Relaxed structures: Hg0.4375Cd0.5625S0.8125Te0.1875/Hg0.375Mg0.625S0.4375Se0.5625 on InP(001)

Each layer is strained to the substrate's lattice, and an alloy is one quasirandom cell.

Bulk Hg0.4375Cd0.5625S0.8125Te0.1875, strained in its (001) plane (9 Cd, 7 Hg, 13 S and 3 Te atoms), relaxed in r2SCAN+rVV10:
32
Lattice="8.3226 0 0 0 8.3226 0 0 0 12.3448" pbc="T T T"
Hg 4.204 4.136 0.547
Hg 8.209 4.153 0.601
Cd 4.183 0.012 0.778
Hg 0.011 8.3 0.87
S 6.192 4.101 2.23
S 6.207 0 2.279
S 2.133 0.081 2.283
Te 2.077 4.162 2.304
Cd 6.093 6.192 3.637
Hg 6.239 2.077 3.796
Cd 2.246 6.447 3.873
Hg 2.048 2.02 4.067
S 4.225 2.007 5.43
S 8.231 1.999 5.439
S 4.243 6.293 5.404
Te 8.255 6.339 5.369
Cd 4.324 4.158 6.778
Hg 8.27 4.078 6.938
Cd 4.176 8.307 6.99
Cd 8.318 0.127 7.175
S 2.123 0.005 8.535
S 6.215 4.174 8.509
S 6.197 8.313 8.528
Te 2.172 4.125 8.556
Hg 6.23 2.099 9.971
Cd 6.235 6.244 10
Cd 2.067 1.916 10.218
Cd 2.07 6.374 10.176
S 4.211 1.988 11.552
S 8.253 1.991 11.57
S 4.211 6.315 11.56
S 8.26 6.306 11.554

Bulk Hg0.375Mg0.625S0.4375Se0.5625, strained in its (001) plane (6 Hg, 10 Mg, 7 S and 9 Se atoms), relaxed in r2SCAN+rVV10:
32
Lattice="8.3226 0 0 0 8.3226 0 0 0 11.7991" pbc="T T T"
Hg 0.062 0.052 0.586
Mg 4.135 0.063 0.588
Mg 4.215 4.086 0.695
Mg 8.277 4.095 0.707
S 6.246 4.106 2.043
Se 6.196 0.025 2.098
Se 2.164 0.039 2.225
Se 2.08 4.13 2.153
Mg 2.082 6.226 3.623
Hg 6.192 6.154 3.582
Mg 2.022 2.108 3.727
Hg 6.272 2.131 3.701
Se 0.022 6.22 5.144
S 0.042 2.106 5.161
Se 4.104 2.177 5.216
Se 4.095 6.143 5.212
Hg 4.204 -0.001 6.712
Hg 8.279 0.052 6.689
Hg 0.012 4.113 6.772
Mg 4.174 4.153 6.82
S 2.159 4.138 8.211
S 6.189 4.127 8.206
Se 2.066 0.045 8.302
S 6.252 0.042 8.267
Mg 6.224 6.237 9.477
Mg 6.239 2.099 9.628
Mg 2.085 6.162 9.572
Mg 2.099 2.194 9.694
S 4.182 2.107 11.023
S 8.315 2.198 10.956
Se 8.294 6.134 10.966
Se 4.18 6.209 11.033

A superlattice of the two layers (12 Cd, 21 Hg, 15 Mg, 28 S, 15 Se and 5 Te atoms), relaxed in r2SCAN:
96
Lattice="8.3226 0 0 0 8.3226 0 0 0 36.2086" pbc="T T T"
Hg 4.232 4.103 0.682
Hg 8.223 4.122 0.68
Cd 4.15 0.049 0.786
Hg 0.08 8.313 0.843
S 6.23 0.034 2.231
S 2.14 0.117 2.34
S 6.223 4.116 2.298
Te 2.075 4.167 2.395
Cd 6.105 6.261 3.643
Hg 6.239 2.05 3.82
Cd 2.255 6.476 3.912
Hg 2.058 2.035 4.152
S 4.262 6.306 5.422
Te 8.256 6.363 5.391
S 4.247 2.02 5.472
S 8.221 2.015 5.48
Cd 4.338 4.178 6.813
Hg 8.284 4.105 6.954
Cd 4.182 8.309 7.013
Cd 8.318 0.14 7.199
S 2.125 0.022 8.547
S 6.201 0.008 8.544
S 6.23 4.204 8.535
Te 2.178 4.144 8.582
Hg 6.25 2.122 9.97
Cd 6.242 6.276 10.021
Cd 2.064 1.925 10.234
Cd 2.069 6.401 10.193
S 4.224 1.97 11.546
S 8.251 1.994 11.588
S 4.216 6.345 11.564
S 8.261 6.333 11.572
Hg 4.237 4.131 12.831
Hg 8.181 4.162 12.942
Cd 4.215 0.02 13.152
Hg 8.298 8.307 13.252
S 2.134 0.103 14.621
S 6.174 4.149 14.562
Te 2.099 4.202 14.567
S 6.202 0.029 14.701
Cd 6.094 6.206 16.044
Hg 6.225 2.169 16.165
Cd 2.262 6.457 16.17
Hg 2.081 2.086 16.326
S 8.276 2.068 17.725
Te 8.314 6.102 17.685
S 4.192 2.071 17.78
S 4.205 6.243 17.781
Mg 4.164 -0.001 19.074
Mg 4.169 4.148 19.103
Hg 0.017 0.006 19.285
Mg 8.281 3.895 19.309
S 6.184 4.094 20.513
Se 6.122 0.038 20.694
Se 2.106 4.103 20.669
Se 2.221 0.02 20.759
Hg 6.176 6.113 22.079
Mg 2.083 6.2 22.133
Mg 2.032 2.086 22.235
Hg 6.192 2.186 22.242
S 0.022 2.11 23.625
Se 0.012 6.221 23.624
Se 4.084 6.119 23.72
Se 4.062 2.155 23.768
Hg 8.264 0.063 25.161
Hg 0.014 4.115 25.241
Hg 4.196 8.281 25.233
Mg 4.177 4.144 25.315
S 2.157 4.121 26.672
S 6.19 4.124 26.676
Se 2.041 0.023 26.789
S 6.252 0.028 26.761
Mg 2.1 6.128 28.025
Mg 6.22 6.219 27.957
Mg 6.22 2.101 28.083
Mg 2.086 2.186 28.143
S 8.305 2.207 29.386
Se 8.305 6.083 29.397
S 4.161 2.119 29.461
Se 4.174 6.193 29.493
Hg 0.111 0.026 30.735
Mg 4.1 0.073 30.796
Mg 4.196 4.072 30.952
Mg 8.259 4.072 30.962
Se 6.212 0.034 32.204
S 6.232 4.103 32.293
Se 2.148 0.024 32.436
Se 2.057 4.125 32.393
Hg 6.185 6.224 33.734
Mg 1.984 2.093 33.93
Hg 6.374 2.06 33.873
Mg 2.068 6.218 33.854
Se 4.135 2.036 35.298
Se 8.315 6.267 35.347
S 0.052 2.034 35.414
Se 4.109 6.275 35.383
